Relaxed surfaces of Ca4SiGeO8 (P21/m)

Miller indices refer to the conventional cell with roughly a = 11.3 Å, b = 6.8 Å, c = 5.1 Å, beta = 90.2°. A slab's termination, or an adsorbate's site, needn't be the most stable one. Unless it was free, the lattice is the bulk crystal's, which may come from another functional.

A (100) slab (8 Ca, 2 Ge, 16 O and 2 Si atoms), relaxed in r2SCAN+rVV10 with the first 10 atoms held:
28
Lattice="5.144 0 0 0 6.7423 0 0 0 25.5857" pbc="T T F"
O 3.818 1.686 10.946
Si 2.19 1.686 11.001
O 1.52 0.371 11.736
O 1.52 3 11.736
Ca 2.522 5.057 12.364
Ca 5.098 1.686 13.043
O 4.035 3.664 13.68
O 4.035 6.45 13.68
O 1.388 5.057 14.485
Ge 4.794 5.057 14.455
Ca 2.812 1.686 7.831
O 3.558 3.684 8.203
O 3.558 6.43 8.203
Si 2.979 5.057 8.91
O 1.378 5.057 9.107
O 1.479 1.686 9.486
Ca 0.033 3.425 9.95
Ca 0.033 6.688 9.95
O 3.706 5.057 10.412
O 1.114 1.686 15.042
Ca 2.589 0.046 15.548
Ca 2.589 3.325 15.548
O 4.025 5.057 16.079
O 3.816 1.686 16.531
Ge 0.39 1.686 16.686
O 1.055 0.204 17.39
O 1.055 3.167 17.39
Ca 0.122 5.057 17.811

A (121) slab (32 Ca, 8 Ge, 64 O and 8 Si atoms), relaxed in r2SCAN+rVV10:
112
Lattice="12.3005 0 0 4.297 11.5923 0 0 0 25.6034" pbc="T T F"
O 3.924 4.318 7.669
O 8.239 0.609 7.792
O 4.331 1.64 8.047
O 10.641 2.111 8.092
O 12.914 8.464 8.151
O 7.03 9.134 8.263
Ca 8.305 11.034 8.344
O 9.988 9.749 8.397
Ca 5.679 5.351 8.479
Ca 15.14 8.086 8.538
Ca 6.522 1.801 8.646
Ca 8.924 7.921 8.559
Si 9.384 1.295 8.705
Ca 12.714 2.185 8.724
Si 3.914 3.085 8.695
Ge 12.431 6.945 8.732
O 4.198 9.91 8.669
O 13.797 5.967 8.899
O 10.822 6.509 9.084
O 4.907 7.291 9.138
Ca 11.955 10.333 9.135
O 7.885 5.694 9.165
Ge 5.583 8.97 9.182
Ca 9.918 4.25 9.446
O 8.531 2.514 9.52
O 2.517 2.877 9.561
O 5.227 3.473 9.699
O 9.733 0.176 9.881
O 11.902 3.609 10.369
O 6.538 0.46 10.509
O 8.188 11.293 10.575
O 12.582 1.144 10.722
Ca 13.956 4.704 10.846
Ca 15.884 10.694 10.8
Ge 7.966 6.138 10.878
O 8.522 7.818 10.868
O 14.936 8.418 10.856
O 5.652 9.247 10.934
O 12.115 9.132 11.261
Si 5.212 0.217 11.405
Ca 2.475 1.35 11.393
Ca 8.525 1.365 11.442
O 9.37 5.279 11.526
Ca 4.561 7.259 11.474
Ca 10.645 7.302 11.495
Si 12.043 2.472 11.559
O 6.493 5.923 11.796
O 12.851 6.53 11.787
Ge 13.496 8.197 11.814
Ca 5.561 3.686 11.986
O 4.672 1.616 12.111
O 3.559 5.124 12.063
Ca 7.613 9.574 12.082
O 10.656 2.208 12.361
O 13.343 2.944 12.447
O 9.679 10.746 12.644
O 7.525 2.902 12.959
O 16.162 10.703 13.156
O 6.549 11.439 13.242
O 8.235 0.439 13.492
Ca 9.592 4.073 13.521
O 13.646 8.523 13.541
Ca 11.643 9.962 13.618
Ge 3.709 5.45 13.79
O 4.353 7.117 13.816
O 10.711 7.724 13.807
Si 5.161 11.175 14.044
Ca 6.559 6.345 14.108
Ca 12.644 6.388 14.13
O 7.834 8.369 14.077
Ca 4.382 0.69 14.161
Ca 10.432 0.704 14.21
Si 7.695 1.838 14.199
O 5.089 4.515 14.342
O 11.552 4.4 14.669
O 2.268 5.229 14.748
O 8.683 5.829 14.735
Ge 9.238 7.51 14.725
Ca 1.32 2.953 14.803
Ca 15.549 8.943 14.758
O 12.626 0.91 14.882
O 9.016 2.354 15.029
O 6.37 1.595 15.094
O 5.302 10.038 15.234
O 3.175 1.879 15.723
O 11.977 10.174 15.905
O 14.687 10.77 16.042
O 8.673 11.133 16.084
Ca 7.286 9.397 16.157
Ge 11.621 4.677 16.421
O 9.32 7.953 16.438
Ca 5.25 3.314 16.469
O 12.297 6.357 16.466
O 6.382 7.138 16.52
O 3.407 7.68 16.704
Si 3.523 0.76 16.899
O 13.006 3.737 16.935
Ge 4.773 6.702 16.871
Si 13.29 10.563 16.908
Ca 4.491 11.462 16.88
Ca 6.385 0.254 16.958
Ca 8.281 5.727 17.044
Ca 2.064 5.562 17.066
Ca 11.525 8.296 17.124
O 7.216 3.898 17.207
Ca 8.899 2.613 17.259
O 10.174 4.513 17.341
O 4.291 5.183 17.452
O 6.564 11.536 17.512
O 8.576 0.415 17.556
O 4.668 1.446 17.811
O 13.28 9.329 17.935

A (12-1) slab (32 Ca, 8 Ge, 64 O and 8 Si atoms), relaxed in r2SCAN+rVV10:
112
Lattice="12.3005 0 0 -4.3079 11.5941 0 0 0 25.7514" pbc="T T F"
O 7.406 3.301 7.67
O -0.743 7.36 7.742
O 1.848 5.665 7.993
O 7.698 6.254 8.024
O -0.352 11.116 8.336
Ca 7.265 8.448 8.398
O -3.298 9.66 8.545
O 5.99 10.392 8.507
Ca 9.219 2.436 8.621
Ca 9.913 6.092 8.637
Ge 0.53 6.588 8.641
Ge 7.315 4.677 8.708
Ca 1.91 11.504 8.664
Ca 7.977 11.511 8.73
Ca 3.847 5.54 8.781
O 3.325 9.726 8.78
Si 3.504 0.93 8.867
O 4.708 1.922 9.004
O 1.995 1.272 9.193
Ca -1.26 9.173 9.212
O 8.338 0.551 9.283
Si 4.61 10.568 9.319
O 11.334 2.082 9.404
Ca 0.976 3.506 9.537
O -0.394 5.267 9.504
O 5.859 4.878 9.695
O 8.763 4.346 9.764
O 0.838 7.751 9.963
O 2.975 4.143 10.406
O -2.252 7.395 10.499
O 7.174 8.161 10.606
O 3.728 6.769 10.711
Ca 2.675 8.817 10.822
O 4.709 10.256 10.941
O 11.894 0.111 11.011
Si 11.403 1.682 11.004
Ca 5.037 3.077 10.992
O 1.61 11.129 11.003
O -1.007 10.368 11.373
Ca -0.369 6.435 11.458
Ca 5.904 6.448 11.466
Ge 8.639 7.667 11.461
Ca 1.731 0.517 11.614
Ca 7.939 0.611 11.579
O 0.385 2.509 11.619
Ge 3.114 5.389 11.658
O 9.993 1.889 11.804
O 3.955 1.23 11.864
Si 0.251 11.273 11.894
Ca 8.945 4.111 12.061
Ca 6.674 9.919 12.123
O 6.945 2.693 12.251
O 8.073 6.179 12.265
O 1.627 5.66 12.503
O 4.523 4.865 12.582
O 8.751 8.833 12.776
O -1.365 4.821 12.976
O 5.759 7.993 13.249
O 2.863 8.789 13.169
O -0.687 7.475 13.486
O 0.441 10.961 13.5
Ca 0.712 3.735 13.628
Ca -1.559 9.543 13.69
O 1.701 0.171 13.947
O 7.739 0.83 13.887
Si 7.135 2.381 13.857
Ca 9.963 1.543 14.137
Ge 4.271 8.265 14.093
O 7.001 11.144 14.132
Ca 3.755 1.449 14.173
Ge -1.253 5.987 14.29
Ca 1.482 7.206 14.285
Ca 7.755 7.219 14.293
O 8.393 3.286 14.379
Si 0.29 0.378 14.747
O -0.2 1.948 14.74
O 5.776 2.525 14.749
O 2.676 3.398 14.811
Ca 2.349 10.577 14.76
Ca 4.711 4.836 14.929
O 3.658 6.885 15.04
O 0.212 5.493 15.145
O 9.638 6.259 15.252
O 4.411 9.51 15.345
O 6.548 5.903 15.788
O -1.377 9.308 15.987
O 1.527 8.776 16.057
O 7.78 8.387 16.247
Ca 6.409 10.147 16.214
O -3.948 11.572 16.348
Si 2.776 3.086 16.432
O 3.356 1.509 16.468
Ca 8.646 4.481 16.54
O 9.698 0.788 16.558
O 6.985 0.137 16.747
Si 8.19 1.13 16.884
Ca -0.591 2.143 17.021
O 4.061 3.928 16.971
Ca 3.539 8.114 16.971
Ge 0.071 8.977 17.043
Ca 5.476 2.149 17.087
Ge 6.856 7.065 17.11
Ca -2.527 7.562 17.114
Ca -1.833 11.218 17.131
O 1.396 3.262 17.244
O 10.684 3.994 17.206
O 7.738 2.538 17.415
Ca 0.121 5.205 17.354
O -0.312 7.4 17.727
O 5.538 7.989 17.759
O 8.129 6.294 18.01
O -0.02 10.352 18.081

A (010) slab (32 Ca, 8 Ge, 64 O and 8 Si atoms), relaxed in r2SCAN+rVV10 with the first 44 atoms held:
112
Lattice="10.2881 0 0 -0.0065 11.2451 0 0 0 28.5047" pbc="T T F"
O 1.508 0.447 12.567
O 6.652 0.447 12.567
Ca 2.622 2.427 12.567
Ca 7.766 2.427 12.567
Ge 0.35 4.518 12.567
O 3.756 4.548 12.567
Ge 5.494 4.518 12.567
O 8.901 4.548 12.567
O 1.073 6.145 12.567
O 6.217 6.145 12.567
Ca 5.091 8.139 12.567
Ca 10.235 8.139 12.567
Si 2.183 10.181 12.567
O 3.812 10.236 12.567
Si 7.327 10.181 12.567
O 8.956 10.236 12.567
O 1.514 9.446 13.882
O 6.658 9.446 13.882
O 1.109 3.743 13.96
O 6.253 3.743 13.96
Ca 0 0 14.252
Ca 5.144 0 14.252
Ca 2.569 5.623 14.252
Ca 7.713 5.623 14.252
O 4.029 7.502 14.545
O 9.173 7.502 14.545
O 3.624 1.799 14.623
O 8.768 1.799 14.623
O 1.326 1.009 15.938
O 6.47 1.009 15.938
Si 2.954 1.064 15.938
Si 8.098 1.064 15.938
Ca 0.046 3.106 15.938
Ca 5.19 3.106 15.938
O 4.065 5.1 15.938
O 9.209 5.1 15.938
O 1.381 6.697 15.938
Ge 4.787 6.727 15.938
O 6.525 6.697 15.938
Ge 9.931 6.727 15.938
Ca 2.516 8.818 15.938
Ca 7.66 8.818 15.938
O 3.63 10.798 15.938
O 8.774 10.798 15.938
Ca 2.8 5.604 7.609
O 3.993 7.447 7.809
Ca 10.035 10.949 7.779
O 8.886 1.671 7.946
O 2.958 2.463 8.211
O 9.928 8.445 8.225
O 9.493 5.271 8.842
O 3.455 10.934 8.921
O 1.58 6.654 9.126
Ge 10.117 6.896 9.112
O 1.123 0.851 9.202
Si 2.757 1.149 9.168
Ca 0.064 3.079 9.2
O 4.209 5.147 9.211
Ge 4.874 6.822 9.204
Si 8.058 1.185 9.272
O 6.459 1.297 9.321
O 6.586 6.876 9.256
Ca 2.596 8.844 9.297
Ca 4.968 3.016 9.392
O 8.558 10.843 9.38
Ca 7.842 8.735 9.523
O 8.826 1.928 10.545
O 3.518 1.647 10.582
Ca 7.792 5.484 10.647
O 9.264 7.332 10.628
O 4.04 7.566 10.59
Ca 5.109 11.188 10.678
Ca 2.602 5.65 10.911
Ca 10.245 0.049 10.967
O 6.229 3.732 11.173
O 1.111 3.758 11.156
O 1.508 9.446 11.252
O 6.646 9.428 11.276
O 3.629 1.806 17.243
O 8.774 1.794 17.25
O 4.024 7.489 17.334
O 9.179 7.511 17.331
Ca 5.15 0.035 17.599
Ca 7.721 5.675 17.647
Ca 2.509 5.657 17.772
Ca 0.03 11.243 17.775
O 6.305 3.754 17.884
O 1.002 3.859 17.861
O 6.58 9.428 17.942
O 1.605 9.505 17.925
Ca 7.778 2.427 19.124
Ca 2.344 2.471 19.131
O 3.731 4.334 19.237
Ca 5.083 8.105 19.166
Ca 0.182 8.207 19.23
O 8.935 10.01 19.206
Ge 5.433 4.376 19.296
Si 2.308 10.12 19.32
Si 7.344 10.057 19.265
O 3.983 10.237 19.299
O 1.715 0.381 19.374
O 6.718 0.374 19.417
Ge 0.264 4.487 19.387
O 8.757 4.597 19.387
O 0.881 6.114 19.413
O 6.133 6.043 19.516
O 0.662 3.273 20.526
O 1.915 9.078 20.463
O 6.585 9.31 20.543
O 6.266 3.533 20.64
Ca 5.231 10.962 20.931
Ca 7.542 5.249 21.037

A (100) slab (16 Ca, 4 Ge, 32 O and 4 Si atoms), relaxed in r2SCAN+rVV10 with the first 32 atoms held:
56
Lattice="5.144 0 0 0 6.7423 0 0 0 36.8308" pbc="T T F"
Ca 2.522 5.057 12.364
Ca 5.098 1.686 13.043
O 4.035 3.664 13.68
O 4.035 6.45 13.68
O 1.388 5.057 14.485
Ge 4.794 5.057 14.455
O 1.079 1.686 15.037
Ca 2.575 0 15.56
Ca 2.575 3.371 15.56
O 4.071 5.057 16.082
O 3.763 1.686 16.634
Ge 0.357 1.686 16.664
O 1.115 0.293 17.439
O 1.115 3.079 17.439
Ca 0.053 5.057 18.076
Ca 2.628 1.686 18.755
O 3.63 3.742 19.383
O 3.63 6.372 19.383
Si 2.961 5.057 20.118
O 1.332 5.057 20.173
O 1.514 1.686 20.735
Ca 0.007 0 21.182
Ca 0.007 3.371 21.182
O 3.643 5.057 21.629
Si 2.196 1.686 22.246
O 3.825 1.686 22.191
O 1.527 0.371 22.981
O 1.527 3 22.981
Ca 2.529 5.057 23.609
Ca 5.104 1.686 24.288
O 4.042 3.664 24.925
O 4.042 6.45 24.925
Ca 2.827 1.686 7.888
O 3.574 3.687 8.223
O 3.574 6.426 8.223
Si 2.994 5.057 8.929
O 1.394 5.057 9.137
O 1.468 1.686 9.525
Ca 0.043 3.427 9.962
Ca 0.043 6.687 9.962
O 3.722 5.057 10.433
O 3.81 1.686 10.891
Si 2.191 1.686 11.041
O 1.535 0.377 11.774
O 1.535 2.994 11.774
Ge 4.798 5.057 25.682
O 1.385 5.057 25.755
O 1.121 1.686 26.286
Ca 2.595 0.046 26.799
Ca 2.595 3.325 26.799
O 4.028 5.057 27.311
O 3.823 1.686 27.777
Ge 0.397 1.686 27.932
O 1.062 0.205 28.636
O 1.062 3.166 28.636
Ca 0.124 5.057 29.041
